Relaxed crystal structures

CoNiSi4 (P4/mmm), relaxed in PBEsol:
{"group": "P4/mmm", "cell": {"a": 3.775, "c": 5.324}, "sites": [["Co", "1a", 0, 0, 0], ["Ni", "1d", 0.5, 0.5, 0.5], ["Si", "4i", 0, 0.5, 0.246]]}

CoNiSi4 (I41/amd), relaxed in r2SCAN:
{"group": "I4_1/amd", "origin": 2, "cell": {"a": 5.334, "c": 10.659}, "sites": [["Co", "4a", 0, 0.75, 0.125], ["Ni", "4b", 0, 0.25, 0.375], ["Si", "16f", 0.2463, 0, 0]]}

NdNi2Si2 (I4/mmm), relaxed in PBEsol:
{"group": "I4/mmm", "cell": {"a": 4.007, "c": 9.528}, "sites": [["Nd", "2a", 0, 0, 0], ["Ni", "4d", 0, 0.5, 0.25], ["Si", "4e", 0, 0, 0.3692]]}

ThNi2Si2 (I4/mmm), relaxed in PBEsol:
{"group": "I4/mmm", "cell": {"a": 4.049, "c": 9.44}, "sites": [["Th", "2a", 0, 0, 0], ["Ni", "4d", 0, 0.5, 0.25], ["Si", "4e", 0, 0, 0.3696]]}

SmNi2Si2 (I4/mmm), relaxed in PBEsol:
{"group": "I4/mmm", "cell": {"a": 3.969, "c": 9.5}, "sites": [["Sm", "2a", 0, 0, 0], ["Ni", "4d", 0, 0.5, 0.25], ["Si", "4e", 0, 0, 0.3708]]}

ThNi2Si2 (P4/nmm), relaxed in r2SCAN:
{"group": "P4/nmm", "origin": 2, "cell": {"a": 4.049, "c": 9.52}, "sites": [["Th", "2c", 0.25, 0.25, 0.2476], ["Ni", "2a", 0.75, 0.25, 0], ["Ni", "2c", 0.25, 0.25, 0.6211], ["Si", "2b", 0.75, 0.25, 0.5], ["Si", "2c", 0.25, 0.25, 0.8742]]}
